Relaxed structures: amorphous Ti75Ge15Al10 oxide

A learned potential made each cell by melting and quenching, and DFT then relaxed it at 0 K.

A cell of the glass, with its volume free (Al4Ge5O66Ti25), relaxed in r2SCAN+rVV10:
100
Lattice="10.5554 0 0 0 10.5554 0 0 0 10.5554" pbc="T T T"
O 0.066 2.745 0.113
Ti 0.983 1.169 0.227
Ti 0.839 4.423 0.26
O 8.526 0.899 0.545
Ge 5.669 4.74 0.564
O 10.452 7.837 0.557
O 2.73 1.423 0.823
Ti 9.28 6.462 0.817
Ti 8.101 2.597 1.189
O 4.873 3.318 1.204
O 4.686 6.006 1.199
Al 1.603 7.957 1.212
O 5.111 10.403 1.219
O 7.239 4.618 1.43
Ti 6.874 10.475 1.403
O 2.215 4.176 1.553
O 0.133 5.357 1.749
O 2.198 9.478 1.811
O 0.321 0.801 1.854
Ti 3.337 2.695 1.91
O 6.868 1.684 2.241
O 2.288 6.728 2.254
Ti 3.75 10.171 2.466
O 8.63 6.736 2.556
O 4.398 8.364 2.641
O 8.966 3.266 2.701
Ti 4.045 6.565 2.78
O 7.086 9.327 2.792
O 4.258 1.468 3.062
Ti 1.526 4.946 3.226
Ti 7.347 5.378 3.233
Ge 0.494 0.024 3.397
O 6.028 6.59 3.41
O 10.231 9.044 3.435
O 2.277 3.017 3.562
O 2.183 0.287 3.982
Ti 5.846 2.173 3.98
Ti 9.656 7.378 4.038
Ti 5.924 8.507 3.955
O 6.555 3.901 4.105
O 3.467 5.26 4.077
Ge 9.766 2.859 4.22
O 0.618 6.625 4.168
O 0.287 4.216 4.319
O 4.754 9.992 4.339
O 10.065 1.145 4.363
O 8.347 5.691 4.772
Ti 2.69 1.882 4.974
O 4.429 2.816 5.125
O 6.764 1.291 5.153
O 4.403 7.637 5.195
O 1.985 8.701 5.324
Al 4.28 4.519 5.534
O 6.845 8.171 5.538
O 8.765 3.068 5.684
Ti 3.572 9.44 5.697
O 9.626 7.83 5.917
O 1.347 2.245 6.042
Ti 7.535 4.604 6.114
O 8.515 10.28 6.078
O 5.709 5.432 6.169
O 1.803 6.092 6.385
Ti 0.958 7.612 6.37
O 3.398 0.64 6.487
Ti 7.979 1.416 6.642
Ti 5.272 7.258 6.76
Ti 8.228 8.711 6.762
O 3.451 4.099 7.068
O 6.832 3.076 7.204
O 4.476 8.963 7.28
O 8.345 5.351 7.461
Al 0.55 2.443 7.616
O 0.495 4.18 7.834
O 1.6 8.84 7.773
O 9.574 1.541 7.902
Ti 2.466 5.267 7.905
O 3.849 6.68 7.946
O 6.827 7.823 7.949
O 7.295 0.64 8.186
O 0.068 6.954 8.187
Ti 3.389 1.126 8.304
Al 9.866 5.367 8.297
O 9.139 9.112 8.449
O 1.746 1.796 8.778
Ge 6.159 3.141 8.816
O 4.781 2.105 8.882
Ti 3.581 8.419 8.992
Ti 0.429 8.555 9.128
Ti 8.744 0.26 9.254
O 3.438 10.225 9.292
O 5.647 4.766 9.366
O 2.091 5.098 9.701
Ge 6.73 8.058 9.696
O 0.156 10.351 9.823
O 7.372 2.869 10.044
O 9.746 5.197 10.045
O 5.017 8.055 10.006
O 2.107 7.97 10.066
O 7.349 9.588 10.296
O 7.691 6.881 10.514

A cell of the glass, with its volume free (Al4Ge5O68Ti26), relaxed in r2SCAN+rVV10:
103
Lattice="10.5677 0 0 0 10.5677 0 0 0 10.5677" pbc="T T T"
O 1.899 3.366 0.219
O 9.952 7.478 0.228
O 4.398 2.577 0.251
O 1.992 8.002 0.443
O 7.37 2.443 0.458
Ti 3.241 4.381 0.61
Al 1.794 9.861 0.69
O 9.933 2.207 0.873
Ge 5.903 6.152 0.906
Ti 8.888 6.163 0.857
Ti 9.526 9.147 0.916
O 5.876 0.274 1.055
Ti 4.157 1.075 1.214
O 4.534 7.115 1.272
O 8.389 0.185 1.387
O 2.173 0.931 1.381
Al 1.064 2.3 1.356
O 1.991 5.669 1.699
Al 8.409 1.919 1.943
Al 2.871 7.252 1.917
O 0.427 9.653 1.909
O 7.189 5.503 1.963
O 4.299 4.43 2.192
O 8.478 8.31 2.269
O 9.796 5.623 2.475
O 2.822 8.997 2.653
O 1.155 3.234 2.805
Ti 7.197 9.898 2.755
O 4.302 1.763 2.877
Ge 0.832 4.915 2.858
O 5.624 9.126 2.86
O 8.873 3.175 3.107
O 7.331 1.133 3.412
Ti 7.981 4.658 3.46
Ti 4.669 3.399 3.589
Ti 1.203 9.481 3.649
O 3.209 6.872 3.714
O 0.296 7.939 3.775
O 6.466 3.686 3.872
Ti 4.349 8.498 4.036
O 0.319 0.512 4.087
Ti 9.088 7.671 4.136
O 7.856 9.193 4.4
O 1.169 5.351 4.513
O 5.723 7.225 4.503
O 8.395 6.069 4.56
O 4.266 10.245 4.774
O 3.582 4.22 4.857
Ti 7.174 1.967 5.17
Ti 2.687 5.995 5.254
O 1.813 9.518 5.428
O 5.316 2.38 5.59
Ge 10.516 1.142 5.664
O 8.771 0.808 5.783
O 0.336 2.817 5.802
O 3.87 7.942 5.916
O 9.443 8.118 5.941
O 8.053 3.319 5.984
O 6.497 0.385 6.219
Ti 4.573 0.617 6.199
Ti 5.597 6.98 6.242
Ti 7.912 9.641 6.213
O 1.53 6.986 6.397
O 6.619 5.44 6.495
Ti 3.857 3.439 6.605
O 3.179 1.808 6.654
O 9.863 5.268 6.704
O 4.131 5.732 6.769
Ti 2.314 8.636 6.841
O 6.677 8.382 6.899
O 0.437 0.452 7.23
Ti 0.536 3.955 7.18
O 2.279 4.281 7.167
Ti 8.034 4.728 7.194
Ti 10.202 7.063 7.382
O 3.779 10.02 7.549
O 8.705 9.339 7.882
O 4.833 3.757 8.242
O 8.489 6.684 8.16
O 0.824 8.464 8.242
O 5.726 6.854 8.546
O 10.397 3.089 8.603
Ti 4.438 5.645 8.608
O 3.291 7.815 8.646
Ti 10.011 10.448 8.624
O 7.576 3.738 8.736
O 0.592 6.029 8.742
Ti 7.327 7.989 8.832
O 6.02 1.348 9.037
Ge 4.21 9.326 9.11
O 8.733 1.102 9.224
O 5.927 9.344 9.361
Ge 1.732 7.139 9.475
Ti 5.991 3.002 9.661
O 2.957 5.687 9.797
Ti 9.117 2.961 9.863
O 8.149 9.252 10.126
Ti 7.099 0.311 10.231
O 0.347 10.149 10.161
O 5.293 4.893 10.368
O 3.429 10.149 10.427
O 9.22 4.715 10.526
O 7.226 6.941 10.566

A cell of the glass, with its volume free (Al2Ge6O67Ti26), relaxed in r2SCAN+rVV10:
101
Lattice="10.5991 0 0 0 10.5991 0 0 0 10.5991" pbc="T T T"
Ge 9.243 6.915 0.147
Al 6.25 7.706 0.232
Ti 6.685 1.208 0.374
O 2.263 1.267 0.59
O 7.318 10.091 0.608
O 5.112 2.094 0.793
Ti 4.946 4.221 0.887
Ti 9.015 9.547 0.896
O 7.835 7.524 1.033
O 2.262 8.885 1.092
O 9.189 4.001 1.175
O 10.084 0.342 1.313
O 1.04 3.718 1.266
O 10.397 6.467 1.35
O 5.043 8.356 1.314
Ti 0.675 1.831 1.447
Ti 3.225 7.491 1.624
Al 3.591 1.673 1.74
O 6.563 4.054 1.74
O 3.678 3.464 2.111
O 7.745 1.476 2.217
O 4.55 5.781 2.16
O 4.258 0.203 2.418
Ti 8.027 3.283 2.371
O 2.081 6.111 2.516
Ti 2.055 4.281 2.671
O 9.137 9.169 2.758
O 2.008 1.891 2.887
Ti 5.031 9.353 2.971
O 10.164 2.119 3.124
Ti 0.217 6.508 3.11
Ti 9.183 0.524 3.334
O 3.8 7.987 3.44
O 6.816 9.722 3.594
O 0.349 4.765 3.68
Ti 8.019 7.98 3.843
Ti 4.832 6.275 3.867
O 9.058 6.327 3.911
O 6.344 7.183 3.869
O 0.423 0.109 4.248
O 8.044 3.634 4.162
O 0.723 7.866 4.236
Ti 1.131 1.962 4.527
O 2.504 3.698 4.559
O 5.296 4.643 4.778
O 8.45 0.591 4.947
O 6.135 1.832 4.875
O 4.867 10.112 4.871
Ti 9.422 4.68 5.013
Ge 6.647 0.143 5.135
Ge 0.808 9.273 5.221
O 3.483 6.26 5.396
O 8.436 8.5 5.402
O 2.438 1.214 5.514
O 10.568 3.122 5.591
Ti 6.518 3.419 5.663
Ti 3.53 4.395 5.852
O 2.486 9.128 5.906
Ge 3.567 10.564 5.924
O 7.941 4.668 6.22
O 10.167 5.446 6.609
O 10.501 9.487 6.659
O 4.781 3.315 6.775
O 6.883 10.013 6.77
Ti 3.347 7.416 6.891
O 4.751 8.407 7.015
Ti 8.757 9.37 7.135
O 2.223 4.554 7.188
O 4.444 0.492 7.307
O 6.981 2.37 7.327
Ti 0.535 3.758 7.336
O 1.045 2.109 7.741
Ti 8.606 5.899 7.697
O 6.789 6 7.84
O 8.819 7.672 7.829
O 4.113 5.906 8.044
O 8.908 0.326 8.238
O 2.065 7.454 8.203
Ti 4.98 2.161 8.316
O 9.379 3.417 8.338
Ti 5.509 9.611 8.337
Ge 8.311 1.95 8.384
Ge 5.589 5.385 8.865
O 3.372 2.115 8.986
O 1.431 10.199 9.09
O 0.807 4.704 9.231
Ti 2.516 5.525 9.189
O 5.953 0.72 9.254
Ti 1.7 1.336 9.286
O 6.484 8.482 9.272
O 5.64 3.706 9.393
O 3.949 9.292 9.403
O 8.98 5.621 9.604
Ti 2.337 8.726 9.757
O 7.951 2.202 10.118
O 0.128 2.116 10.185
Ti 10.06 3.848 10.214
O 3.419 4.501 10.277
O 9.883 8.489 10.256
O 5.703 6.041 10.487
O 2.769 6.87 10.477

A cell of the glass, with its volume free (Al4Ge5O68Ti26), relaxed in r2SCAN+rVV10:
103
Lattice="10.6277 0 0 0 10.6277 0 0 0 10.6277" pbc="T T T"
Ti 2.599 3.762 0.024
O 6.537 1.579 0.091
O 4.255 0.51 0.22
O 3.979 5.298 0.339
O 8.694 7.991 0.436
O 3.14 8.694 0.439
O 0.951 4.647 0.542
O 6.559 6.609 0.722
Ti 9.684 4.167 0.861
O 6 9.526 0.969
O 9.431 0.154 1.113
Ti 3.235 6.844 1.149
Ti 5.214 2.072 1.246
O 10.381 2.627 1.618
O 3.369 2.943 1.688
O 2.472 0.222 1.763
Ti 4.287 9.76 1.765
O 4.598 7.752 2.17
O 6.191 3.192 2.334
O 8.659 4.495 2.316
Ge 6.269 7.219 2.301
O 5.099 0.799 2.559
O 2.419 6.156 2.551
Al 9.431 0.359 2.896
O 0.875 8.965 2.868
O 7.418 8.085 3.225
O 8.562 1.879 3.309
O 6.116 5.797 3.34
Ge 2.861 2.897 3.384
Ti 7.58 3.438 3.405
Ti 1.843 10.341 3.448
O 0.346 1.027 3.53
Al 10.408 2.732 3.49
O 1.302 3.728 3.45
O 3.67 9.631 3.588
O 9.225 9.615 3.958
O 2.94 1.377 4.195
Ti 1.745 5.63 4.24
O 0.305 6.6 4.207
O 3.758 4.045 4.381
Al 0.028 8.419 4.36
Ti 4.751 0.356 4.559
O 6.361 10.064 4.603
O 9.629 3.709 4.786
Ti 7.713 8.942 4.84
O 5.481 2.005 5.119
O 6.888 4.125 5.091
Ge 6.44 5.855 5.051
O 1.202 9.605 5.224
O 2.669 6.652 5.449
Ti 4.91 3.558 5.744
O 7.23 7.21 5.792
O 9.649 8.061 5.846
O 1.388 4.325 5.992
O 5.048 5.542 6.055
O 3.99 10.49 6.169
O 9.664 0.515 6.377
Ti 10.045 4.408 6.413
Ge 0.677 10.57 6.594
O 5.007 8.147 6.655
Ti 3.744 6.812 6.865
O 7.524 9.546 6.879
O 1.663 1.312 6.959
O 3.715 2.945 7.089
Ti 1.725 3.119 7.295
O 8.433 4.749 7.389
O 10.468 3.121 7.536
Ti 10.04 7.694 7.548
O 0.184 6 7.642
Ti 6.639 8.084 7.638
Ti 8.505 0.355 7.772
O 0.486 9.276 7.808
Ti 4.167 9.75 7.765
O 7.684 1.888 7.853
O 2.892 8.132 7.96
O 5.938 3.699 8.059
O 3.942 5.627 8.306
O 5.178 0.687 8.424
Al 4.803 2.365 8.387
O 8.419 7.577 8.415
Ti 7.844 3.589 8.586
O 6.307 6.52 8.778
O 1.865 4.192 8.944
O 5.575 8.996 8.873
O 2.73 10.312 8.957
O 9.891 0.643 9.096
Ti 5.214 5.077 9.408
Ti 0.661 5.793 9.537
O 0.084 7.75 9.507
Ti 1.834 8.581 9.473
O 7.912 10.017 9.486
O 4.263 3.088 9.913
O 7.16 4.604 10.023
Ti 7.804 6.514 10.032
O 9.235 2.968 10.078
Ti 6.154 10.49 10.074
O 9.508 5.593 10.181
O 2.092 6.745 10.166
O 1.621 1.955 10.362
Ti 9.504 9.354 10.393
O 0.875 9.937 10.532
Ge 2.44 0.365 10.609
Ti 10.308 1.512 10.601

A cell of the glass, with its volume free (Al4Ge5O68Ti26), relaxed in r2SCAN+rVV10:
103
Lattice="10.6653 0 0 0 10.6653 0 0 0 10.6653" pbc="T T T"
Ti 9.798 0.458 0.052
O 5.651 1.353 0.306
Ti 8.374 3.589 0.444
Ti 1.162 8.164 0.361
Ti 5.153 10.168 0.415
Ge 4.96 6.646 0.725
O 0.462 6.403 0.929
O 0.301 1.711 0.972
O 6.643 6.226 1.106
O 8.539 0.068 1.158
O 4.819 8.341 1.191
O 5.323 3.525 1.295
O 3.631 5.684 1.26
O 1.754 3.565 1.621
O 9.882 4.034 1.695
Ti 3.581 3.885 1.776
O 7.628 2.821 1.954
O 1.708 8.497 1.977
O 6.131 10.504 2.143
Ti 5.796 1.826 2.206
O 9.503 8.865 2.533
Al 7.896 9.76 2.529
O 4.005 1.849 2.61
Ti 0.346 2.644 2.645
Ti 10.533 5.618 2.56
O 3.715 10.006 2.752
O 8.892 6.156 2.864
O 6.884 8.32 2.88
O 1.031 0.148 3.02
Ti 4.934 8.721 3.171
Ti 0.393 9.023 3.211
Ti 7.207 6.553 3.368
Ti 2.713 0.635 3.54
O 5.187 6.663 3.548
O 6.585 4.616 3.631
O 9.537 2.019 3.728
Al 7.807 3.163 3.746
O 3.699 4.191 3.663
O 0.582 4.438 3.75
O 1.726 2.308 3.928
O 0.704 7.144 3.884
O 6.562 1.86 4.023
O 8.093 10.402 4.223
Ge 5.029 5.075 4.373
O 3.454 8.148 4.393
O 5.453 9.668 4.832
Ge 2.113 7.112 4.914
Ti 9.624 0.681 5.036
Ti 1.903 3.833 5.081
O 8.556 4.007 5.058
O 7.441 6.863 5.142
O 10.583 9.576 5.067
O 2.719 10.579 5.291
Ti 6.73 0.392 5.371
O 2.582 5.564 5.419
O 5.132 4.706 6.107
Ti 4.188 8.976 6.073
O 3.051 2.868 6.22
O 0.272 1.016 6.299
O 8.315 1.196 6.263
O 5.447 1.444 6.333
O 0.604 3.737 6.306
Ti 1.219 10.157 6.298
Ge 9.614 4.222 6.371
O 2.025 8.155 6.369
Ge 8.145 6.792 6.719
O 4.923 7.503 6.718
O 9.673 5.938 6.753
Ti 4.582 2.938 6.99
O 6.695 10.083 7.125
O 8.632 8.377 7.268
O 4.01 10.005 7.609
O 8.89 3.442 7.756
Ti 4.839 5.947 7.835
O 7.025 6.088 7.923
Al 5.49 0.418 8.024
O 3.085 6.242 8.079
O 1.501 9.738 8.101
Ti 8.347 1.82 8.235
Ti 1.955 7.675 8.332
O 4.839 4.097 8.468
Ti 7.765 9.304 8.55
O 4.185 1.611 8.588
O 6.614 1.856 8.585
O 8.92 0.028 8.906
Ti 2.772 0.274 8.975
O 0.446 7.088 9.1
O 1.464 1.462 9.256
O 5.99 9.923 9.495
O 5.282 6.522 9.638
O 0.781 4.205 9.656
O 7.828 7.92 9.806
Ti 7.308 6.209 9.896
O 2.647 8.162 9.925
Ti 5.257 2.957 10.031
Al 10.641 5.675 10.037
O 8.973 2.229 10.062
O 6.863 4.04 10.136
O 8.936 5.352 10.245
Ti 1.541 2.86 10.472
O 3.399 3.14 10.537
O 3.448 10.573 10.597
O 0.164 9.622 10.655

A cell of the glass, with its volume free (Al2Ge5O65Ti26), relaxed in r2SCAN+rVV10:
98
Lattice="10.3826 0 0 0 10.3826 0 0 0 10.3826" pbc="T T T"
O 5.995 2.728 0
O 1.794 0.798 0.11
Ti 0.322 4.73 0.077
O 1.899 5.93 0.086
O 9.802 6.365 0.165
O 0.964 8.402 0.352
O 7.56 7.627 0.524
O 8.108 1.25 0.573
O 5.397 5.784 0.634
O 3.533 2.767 0.789
Ti 9.559 8.001 0.778
O 5.717 10.363 0.91
Ti 3.137 4.785 1.007
O 9.49 3.934 1.183
O 3.275 9.17 1.199
Ti 1.505 10.031 1.45
O 1.488 4.1 1.629
Ge 6.374 6.869 1.556
O 9.982 9.952 1.677
Ti 5.253 2.839 1.772
Ge 8.769 0.777 2.082
O 5.413 8.192 2.223
O 6.885 3.559 2.287
O 3.305 6.319 2.415
O 4.272 4.192 2.564
O 9.425 7.548 2.649
Ti 5.759 10.183 2.736
O 1.939 0.769 2.828
Ti 10.305 3.94 2.802
Ti 3.584 8.094 2.789
O 5.241 1.518 2.97
O 7.549 10.336 3.027
O 9.556 1.957 3.133
O 6.942 6.253 3.093
O 1.74 8.609 3.246
O 0.841 5.599 3.554
O 8.923 4.813 3.722
Ti 7.219 4.265 3.836
Ti 0.473 7.38 3.806
O 4.154 9.657 3.818
Al 4.02 5.348 3.899
Ti 2.575 0.234 4.427
O 0.599 3.303 4.537
Ti 7.902 7.169 4.501
O 3.992 7.064 4.641
O 6.779 8.565 4.736
O 5.534 4.812 4.777
O 7.517 2.757 4.892
O 3.419 1.688 5.025
Ti 9.871 1.802 5.086
O 3.007 4.489 5.103
O 9.567 7.75 5.155
Ti 1.223 4.875 5.343
O 0.9 0.777 5.435
O 1.541 6.909 5.539
O 7.457 6.006 5.84
O 2.54 9.342 6.043
O 6.039 0.739 6.137
O 8.688 0.668 6.089
Ge 6.279 9.406 6.216
O 10.082 5.451 6.334
Ti 3.431 7.557 6.284
Ti 3.211 2.854 6.357
Ti 7.34 2.024 6.537
Ti 5.712 4.972 6.598
O 9.399 2.944 6.66
O 4.871 8.561 6.766
O 4.815 3.369 6.933
O 1.542 3.711 6.922
Ti 0.152 7.315 6.95
O 4.275 6.036 7.246
O 7.15 3.926 7.335
O 7.634 8.975 7.289
O 0.096 9.177 7.315
Ti 8.644 5.095 7.391
Ti 1.731 10.26 7.461
O 2.669 1.552 7.684
Ge 0.289 2.939 8.006
O 8.947 6.829 8.013
O 1.586 7.048 7.991
Ti 9.028 10.29 7.973
O 0.119 1.119 8.206
O 7.606 1.181 8.346
O 6.432 6.275 8.521
O 9.673 4.279 8.784
O 2.572 9.364 8.781
Ti 7.42 7.925 8.926
Ge 4.793 6.024 9.231
O 5.976 8.994 9.232
O 4.452 0.832 9.361
O 1.356 3.2 9.475
O 8.873 9.117 9.474
O 3.85 4.59 9.561
Al 2.077 7.54 9.622
O 3.888 7.506 9.615
Ti 2.853 1.998 9.703
Ti 4.356 9.494 9.94
Ti 6.562 1.166 9.96
